Relaxed structures: Zn0.875Cd0.125Se/Zn0.75Cd0.1875Mg0.0625S0.375Se0.625 on Zn0.875Cd0.125Se(001)

Each layer is strained to the substrate's lattice, and an alloy is one quasirandom cell.

Bulk Zn0.75Cd0.1875Mg0.0625S0.375Se0.625, strained in its (001) plane (3 Cd, 1 Mg, 6 S, 10 Se and 12 Zn atoms), relaxed in r2SCAN+rVV10:
32
Lattice="8.0695 0 0 0 8.0695 0 0 0 11.1432" pbc="T T T"
Cd 4.054 0.077 0.669
Zn 4.066 3.963 0.709
Zn 8.037 0.023 0.773
Zn 8.044 4.019 0.766
Se 2.027 4.011 2.1
Se 6.045 4.006 2.144
Se 1.94 0.015 2.235
Se 6.117 0.013 2.276
Zn 2.047 5.998 3.545
Zn 1.987 2.065 3.605
Zn 6.077 2.06 3.61
Zn 6.021 5.995 3.553
S 4.044 2.152 4.79
S 4.039 5.901 4.804
S 8.052 2.055 4.897
Se 8.061 6.02 4.924
Cd 4.081 8.064 6.106
Zn 8.034 0.083 6.179
Zn 4.064 4.015 6.218
Zn 8.043 3.959 6.283
S 2.031 3.95 7.434
Se 1.936 0.092 7.574
S 6.049 4.014 7.589
Se 6.137 0.019 7.721
Cd 1.959 5.96 8.948
Mg 2.072 2.135 9.046
Zn 6.03 2.123 9.025
Zn 6.083 5.948 8.962
S 4.111 2.158 10.369
Se 4.126 5.932 10.409
Se 8.019 2.037 10.485
Se 7.957 6.04 10.543

A superlattice of the two layers (7 Cd, 1 Mg, 9 S, 39 Se and 40 Zn atoms), relaxed in r2SCAN:
96
Lattice="8.0695 0 0 0 8.0695 0 0 0 33.824" pbc="T T T"
Zn 0.005 0.047 0.733
Zn 4.028 0.006 0.664
Zn 0.011 3.981 0.742
Cd 4.039 4.05 0.658
Se 6.035 0.003 2.117
Se 2.034 8.066 2.118
Se 1.943 4.037 2.215
Se 6.138 4.031 2.217
Zn 2.019 1.991 3.541
Zn 6.056 1.991 3.565
Zn 2.002 6.077 3.57
Zn 6.068 6.077 3.567
Se 0.02 2.006 4.945
Se 4.018 2.015 4.943
Se 0.002 6.061 4.99
Se 4.032 6.053 4.968
Zn 0.024 0.02 6.36
Zn 4.008 0.016 6.361
Zn 0.026 4.012 6.364
Zn 4.008 4.018 6.366
Se 6.059 0.095 7.695
Se 6.053 3.925 7.72
Se 2.005 0 7.794
Se 2.014 4.036 7.824
Zn 1.998 1.999 9.224
Zn 6.074 1.992 9.221
Zn 1.993 6.072 9.224
Cd 6.069 6.056 9.23
Se 4.038 1.915 10.59
Se 0 2.011 10.673
Se 3.922 6.153 10.704
Se 0.104 6.056 10.779
Zn 0.02 0.025 12.143
Zn 0.024 4.008 12.116
Zn 4.011 0.031 12.159
Cd 4.023 3.999 12.175
Se 6.057 0.006 13.547
Se 2.009 0.026 13.59
Se 6.188 4.031 13.635
Se 1.887 4.016 13.673
Zn 1.96 2.001 15.042
Zn 6.106 1.997 14.997
Zn 1.977 6.073 14.995
Zn 6.09 6.073 14.99
Se 4.041 2.101 16.32
Se 4.033 5.962 16.323
Se 8.059 1.976 16.492
Se -0.001 6.099 16.459
Zn 4.024 4.022 17.819
Zn 0 4.052 17.815
Cd 4.023 0.004 17.871
Zn 0 8.058 17.945
Se 2.006 4.027 19.235
Se 6.053 4.032 19.21
Se 1.933 0.001 19.444
Se 6.128 0 19.418
Zn 1.985 2.083 20.749
Zn 6.079 2.087 20.705
Zn 2.04 5.977 20.726
Zn 6.025 5.978 20.691
S 4.055 2.157 21.917
S 8.04 2.061 22.035
S 4.049 5.899 21.955
Se 8.048 6.015 22.09
Cd 4.088 0.002 23.258
Zn 8.029 0.089 23.335
Zn 4.068 4.01 23.355
Zn 8.041 3.952 23.437
S 2.037 3.951 24.579
Se 1.938 0.095 24.732
S 6.045 4.003 24.736
Se 6.137 0.017 24.892
Zn 6.083 5.925 26.113
Cd 1.966 5.955 26.11
Mg 2.064 2.149 26.194
Zn 6.025 2.133 26.191
S 4.101 2.171 27.528
Se 8.019 2.076 27.643
Se 4.133 5.913 27.576
Se 7.956 6.003 27.702
Zn 8.037 0.023 28.996
Cd 4.068 0.076 28.951
Zn 4.071 3.955 29.04
Zn 8.039 4.016 29.142
Se 1.92 0.024 30.456
Se 6.151 0.033 30.526
Se 2.046 4.009 30.468
Se 6.023 4.003 30.536
Zn 2.052 6.07 31.826
Zn 1.985 1.999 31.907
Zn 6.016 6.071 31.86
Zn 6.083 2.001 31.961
S 4.022 1.905 33.121
S 4.026 6.18 33.1
S 0.013 2.023 33.249
Se 0.008 6.038 33.217
